Relaxed crystal structures

LaScAg2 (Fm-3m), relaxed in PBE:
{"group": "Fm-3m", "cell": {"a": 7.321}, "sites": [["Sc", "4a", 0, 0, 0], ["Ag", "8c", 0.25, 0.25, 0.25], ["La", "4b", 0.5, 0.5, 0.5]]}

CaScPd2 (Fm-3m), relaxed in PBE:
{"group": "Fm-3m", "cell": {"a": 6.819}, "sites": [["Sc", "4a", 0, 0, 0], ["Pd", "8c", 0.25, 0.25, 0.25], ["Ca", "4b", 0.5, 0.5, 0.5]]}

YScCu2 (Fm-3m), relaxed in PBE:
{"group": "Fm-3m", "cell": {"a": 6.752}, "sites": [["Sc", "4a", 0, 0, 0], ["Cu", "8c", 0.25, 0.25, 0.25], ["Y", "4b", 0.5, 0.5, 0.5]]}

NaScPd2 (Fm-3m), relaxed in PBE:
{"group": "Fm-3m", "cell": {"a": 6.596}, "sites": [["Sc", "4a", 0, 0, 0], ["Pd", "8c", 0.25, 0.25, 0.25], ["Na", "4b", 0.5, 0.5, 0.5]]}

NaPd (Pm-3m), relaxed in PBE:
{"group": "Pm-3m", "cell": {"a": 3.342}, "sites": [["Na", "1a", 0, 0, 0], ["Pd", "1b", 0.5, 0.5, 0.5]]}

La2ScMg (Fm-3m), relaxed in PBE:
{"group": "Fm-3m", "cell": {"a": 7.912}, "sites": [["Sc", "4a", 0, 0, 0], ["La", "8c", 0.25, 0.25, 0.25], ["Mg", "4b", 0.5, 0.5, 0.5]]}

CaScRh2 (Fm-3m), relaxed in PBE:
{"group": "Fm-3m", "cell": {"a": 6.623}, "sites": [["Sc", "4a", 0, 0, 0], ["Rh", "8c", 0.25, 0.25, 0.25], ["Ca", "4b", 0.5, 0.5, 0.5]]}

CaScAg2 (Fm-3m), relaxed in PBE:
{"group": "Fm-3m", "cell": {"a": 7.122}, "sites": [["Sc", "4a", 0, 0, 0], ["Ag", "8c", 0.25, 0.25, 0.25], ["Ca", "4b", 0.5, 0.5, 0.5]]}

La2ScAg (Fm-3m), relaxed in PBE:
{"group": "Fm-3m", "cell": {"a": 7.769}, "sites": [["Sc", "4a", 0, 0, 0], ["La", "8c", 0.25, 0.25, 0.25], ["Ag", "4b", 0.5, 0.5, 0.5]]}

La2ScIn (Fm-3m), relaxed in PBE:
{"group": "Fm-3m", "cell": {"a": 7.894}, "sites": [["Sc", "4a", 0, 0, 0], ["La", "8c", 0.25, 0.25, 0.25], ["In", "4b", 0.5, 0.5, 0.5]]}

YScPd2 (Fm-3m), relaxed in PBE:
{"group": "Fm-3m", "cell": {"a": 6.844}, "sites": [["Sc", "4a", 0, 0, 0], ["Pd", "8c", 0.25, 0.25, 0.25], ["Y", "4b", 0.5, 0.5, 0.5]]}

YScAg2 (Fm-3m), relaxed in PBE:
{"group": "Fm-3m", "cell": {"a": 7.095}, "sites": [["Sc", "4a", 0, 0, 0], ["Ag", "8c", 0.25, 0.25, 0.25], ["Y", "4b", 0.5, 0.5, 0.5]]}

YScNi2 (Fm-3m), relaxed in PBE:
{"group": "Fm-3m", "cell": {"a": 6.567}, "sites": [["Sc", "4a", 0, 0, 0], ["Ni", "8c", 0.25, 0.25, 0.25], ["Y", "4b", 0.5, 0.5, 0.5]]}
